Relaxed surfaces of Na4CdTl3 (P-4m2)

Miller indices refer to the conventional cell with roughly a = 5.3 Å, c = 7.5 Å. A slab's termination, or an adsorbate's site, needn't be the most stable one. Unless it was free, the lattice is the bulk crystal's, which may come from another functional.

A (101) slab (3 Cd, 12 Na and 9 Tl atoms), relaxed in r2SCAN with the first 8 atoms held:
24
Lattice="5.2117 0 0 0 9.1409 0 0 0 26.5957" pbc="T T F"
Na 0 3.143 11.694
Na 2.606 7.71 11.692
Tl 0 0.113 12.763
Cd 2.606 4.684 12.763
Tl 0 6.188 13.807
Tl 2.606 1.694 13.86
Na 0 3.198 14.904
Na 2.606 7.768 14.904
Na 2.606 1.562 7.186
Na 0 6.133 7.221
Tl 0 3.1 8.415
Cd 2.606 7.671 8.574
Tl 0 0.036 9.156
Tl 2.606 4.651 9.244
Na 2.606 1.609 10.504
Na 0 6.149 10.51
Na 0 0.195 16.11
Na 2.606 4.756 16.081
Cd 2.606 1.765 17.392
Tl 0 6.285 17.371
Tl 0 3.226 18.14
Tl 2.606 7.898 18.106
Na 0 0.246 19.444
Na 2.606 4.802 19.389

A (101) slab (6 Cd, 24 Na and 18 Tl atoms), relaxed in r2SCAN with the first 20 atoms held:
48
Lattice="9.1409 0 0 0 10.4235 0 0 0 27.6673" pbc="T T F"
Na 3.143 0 11.694
Na 7.71 2.606 11.692
Na 3.143 5.212 11.694
Na 7.71 7.818 11.692
Tl 0.113 0 12.763
Cd 4.684 2.606 12.763
Tl 0.113 5.212 12.763
Cd 4.684 7.818 12.763
Tl 6.188 0 13.807
Tl 6.188 5.212 13.807
Tl 1.694 2.606 13.86
Tl 1.694 7.818 13.86
Na 3.198 0 14.904
Na 7.768 2.606 14.904
Na 3.198 5.212 14.904
Na 7.768 7.818 14.904
Na 0.172 0 15.976
Na 4.738 2.606 15.973
Na 0.172 5.212 15.976
Na 4.738 7.818 15.973
Na 6.111 0 7.309
Na 1.553 7.791 7.297
Tl 3.054 0.037 8.505
Tl 3.154 5.147 8.484
Cd 7.697 2.65 8.669
Cd 7.617 7.777 8.654
Tl 9.134 10.375 9.191
Tl 0.09 5.261 9.314
Tl 4.596 7.846 9.305
Tl 4.679 2.55 9.389
Na 1.589 2.582 10.166
Na 6.148 5.224 10.179
Na 1.603 7.848 10.602
Na 6.162 10.389 10.575
Cd 1.745 2.571 16.976
Tl 6.241 5.215 17.008
Cd 1.743 7.85 16.957
Tl 6.257 0 17.17
Tl 7.921 2.705 18.07
Tl 3.248 5.22 18.135
Tl 7.924 7.727 18.081
Tl 3.02 10.419 18.144
Na 4.898 2.378 19.253
Na 4.915 8.058 19.267
Na 8.966 0.007 19.371
Na 1.372 3.339 19.963
Na 7.274 5.22 20.014
Na 1.378 7.117 19.955

A (100) slab (3 Cd, 12 Na and 9 Tl atoms), relaxed in r2SCAN with the first 8 atoms held:
24
Lattice="5.2117 0 0 0 7.5096 0 0 0 27.8493" pbc="T T F"
Cd 2.606 0 12.622
Tl 0 1.831 12.622
Na 2.606 3.755 12.622
Na 0 5.634 12.622
Na 0 0 15.228
Na 2.606 1.875 15.228
Tl 0 3.755 15.228
Tl 2.606 5.679 15.228
Na 0 5.843 7.128
Na 2.606 3.513 7.161
Tl 0 1.714 7.372
Cd 2.606 0.175 7.593
Tl 0 3.741 9.835
Tl 2.606 5.63 9.89
Na 0 7.455 10.036
Na 2.606 1.937 10.113
Na 2.606 3.691 17.766
Na 0 5.717 17.825
Cd 2.606 0.071 17.915
Tl 0 1.799 17.972
Tl 2.606 5.576 20.278
Tl 0 3.856 20.418
Na 2.606 2.073 20.668
Na 0 7.281 20.844

A (112) slab (4 Cd, 16 Na and 12 Tl atoms), relaxed in r2SCAN:
32
Lattice="7.3705 0 0 0 10.5223 0 0 0 22.7756" pbc="T T F"
Na 4.048 7.972 6.621
Na 3.861 2.717 7.024
Na 1.713 5.406 7.248
Na 1.734 0.023 7.374
Tl 7.32 2.721 7.388
Tl 5.541 5.35 7.546
Tl 5.571 0.072 7.555
Cd 7.221 7.965 7.581
Tl 1.95 7.953 9.754
Tl 1.83 2.732 9.961
Na 5.528 2.739 10.007
Cd 3.634 5.278 10.009
Na 5.327 7.932 9.952
Tl 3.687 0.144 10.142
Na 7.346 0.02 10.201
Na 0.025 5.393 10.159
Na 3.71 2.745 12.617
Tl 0.002 7.993 12.634
Na 3.661 8.118 12.575
Na 1.641 0.205 12.824
Cd 7.32 2.859 12.766
Na 1.843 5.399 12.769
Tl 5.515 5.405 12.814
Tl 5.635 0.185 13.021
Cd 3.536 0.173 15.195
Tl 1.855 2.787 15.229
Tl 1.886 8.065 15.22
Tl 3.634 5.417 15.387
Na 5.42 8.114 15.402
Na 5.398 2.731 15.528
Na 0.175 5.421 15.752
Na 0.362 0.165 16.155

A (001) slab (2 Cd, 8 Na and 6 Tl atoms), relaxed in r2SCAN with the first 8 atoms held:
16
Lattice="5.2117 0 0 0 5.2117 0 0 0 27.9596" pbc="T T F"
Tl 2.606 0 11.116
Na 0 2.606 11.161
Tl 0 0 13.04
Na 2.606 2.606 13.04
Na 2.606 0 14.92
Tl 0 2.606 14.964
Na 0 0 16.795
Cd 2.606 2.606 16.795
Na 2.606 0 7.027
Tl 0 2.606 7.508
Cd 2.606 2.606 9.193
Na 0 0 9.267
Tl 2.606 0 18.684
Na 0 2.606 18.681
Tl 0 0 20.571
Na 2.606 2.606 20.904
